Relaxed crystal structures

BaPd5H6 (P3m1), relaxed in r2SCAN:
{"group": "P3m1", "cell": {"a": 5.879, "c": 4.7}, "sites": [["Ba", "1a", 0, 0, 0], ["Pd", "1b", "1/3", "2/3", 0.1197], ["Pd", "1c", "2/3", "1/3", 0.139], ["Pd", "3d", 0.4917, 0.5083, 0.6048], ["H", "3d", 0.4998, 0.5002, 0.98], ["H", "3d", 0.7951, 0.2049, 0.4299]]}

Mo4H3 (P3m1), relaxed in r2SCAN:
{"group": "P3m1", "cell": {"a": 2.896, "c": 9.386}, "sites": [["Mo", "1a", 0, 0, 0], ["Mo", "1b", "1/3", "2/3", 0.2534], ["Mo", "1a", 0, 0, 0.5066], ["Mo", "1c", "2/3", "1/3", 0.76], ["H", "1c", "2/3", "1/3", 0.1265], ["H", "1c", "2/3", "1/3", 0.3813], ["H", "1b", "1/3", "2/3", 0.634]]}

Mo5RuH5 (P3m1), relaxed in r2SCAN:
{"group": "P3m1", "cell": {"a": 2.886, "c": 13.966}, "sites": [["Mo", "1b", "1/3", "2/3", 0], ["Mo", "1c", "2/3", "1/3", 0.1764], ["Mo", "1b", "1/3", "2/3", 0.3434], ["Mo", "1c", "2/3", "1/3", 0.5161], ["Mo", "1b", "1/3", "2/3", 0.6843], ["Ru", "1c", "2/3", "1/3", 0.8494], ["H", "1a", 0, 0, 0.0864], ["H", "1a", 0, 0, 0.2596], ["H", "1a", 0, 0, 0.4288], ["H", "1a", 0, 0, 0.5992], ["H", "1a", 0, 0, 0.7681]]}

Mo2RuH2 (P3m1), relaxed in r2SCAN:
{"group": "P3m1", "cell": {"a": 2.854, "c": 13.743}, "sites": [["Mo", "1b", "1/3", "2/3", 0], ["Mo", "1c", "2/3", "1/3", 0.1811], ["Mo", "1b", "1/3", "2/3", 0.3515], ["Ru", "1c", "2/3", "1/3", 0.5228], ["Mo", "1b", "1/3", "2/3", 0.6756], ["Ru", "1c", "2/3", "1/3", 0.8463], ["H", "1a", 0, 0, 0.0879], ["H", "1a", 0, 0, 0.2649], ["H", "1a", 0, 0, 0.4374], ["H", "1a", 0, 0, 0.7619]]}

CrH (P63/mmc), relaxed in r2SCAN:
{"group": "P6_3/mmc", "cell": {"a": 2.814, "c": 4.538}, "sites": [["Cr", "2c", "1/3", "2/3", 0.25], ["H", "2a", 0, 0, 0]]}

Mo3Ru3H4 (P3m1), relaxed in r2SCAN:
{"group": "P3m1", "cell": {"a": 2.845, "c": 13.512}, "sites": [["Mo", "1b", "1/3", "2/3", 0], ["Ru", "1c", "2/3", "1/3", 0.1701], ["Mo", "1b", "1/3", "2/3", 0.3394], ["Ru", "1c", "2/3", "1/3", 0.5118], ["Mo", "1b", "1/3", "2/3", 0.6691], ["Ru", "1c", "2/3", "1/3", 0.8427], ["H", "1a", 0, 0, 0.0811], ["H", "1a", 0, 0, 0.2535], ["H", "1a", 0, 0, 0.4311], ["H", "1a", 0, 0, 0.7571]]}

Mo3Ru3H5 (P3m1), relaxed in r2SCAN:
{"group": "P3m1", "cell": {"a": 2.867, "c": 13.563}, "sites": [["Mo", "1b", "1/3", "2/3", 0], ["Ru", "1c", "2/3", "1/3", 0.1689], ["Mo", "1b", "1/3", "2/3", 0.3369], ["Ru", "1c", "2/3", "1/3", 0.5047], ["Mo", "1b", "1/3", "2/3", 0.6727], ["Ru", "1c", "2/3", "1/3", 0.8431], ["H", "1a", 0, 0, 0.0779], ["H", "1a", 0, 0, 0.2489], ["H", "1a", 0, 0, 0.4229], ["H", "1a", 0, 0, 0.5897], ["H", "1a", 0, 0, 0.7652]]}

MoRu2H3 (P3m1), relaxed in r2SCAN:
{"group": "P3m1", "cell": {"a": 2.857, "c": 13.759}, "sites": [["Mo", "1a", 0, 0, 0], ["Ru", "1b", "1/3", "2/3", 0.1588], ["Ru", "1a", 0, 0, 0.3261], ["Ru", "1b", "1/3", "2/3", 0.4989], ["Mo", "1c", "2/3", "1/3", 0.6613], ["Ru", "1b", "1/3", "2/3", 0.8308], ["H", "1c", "2/3", "1/3", 0.0859], ["H", "1c", "2/3", "1/3", 0.2559], ["H", "1c", "2/3", "1/3", 0.4174], ["H", "1a", 0, 0, 0.57], ["H", "1a", 0, 0, 0.7521], ["H", "1c", "2/3", "1/3", 0.9055]]}

VRu3H3 (P3m1), relaxed in r2SCAN:
{"group": "P3m1", "cell": {"a": 2.787, "c": 8.816}, "sites": [["V", "1b", "1/3", "2/3", 0], ["Ru", "1c", "2/3", "1/3", 0.247], ["Ru", "1b", "1/3", "2/3", 0.5106], ["Ru", "1c", "2/3", "1/3", 0.7502], ["H", "1a", 0, 0, 0.1155], ["H", "1a", 0, 0, 0.3882], ["H", "1a", 0, 0, 0.8775]]}
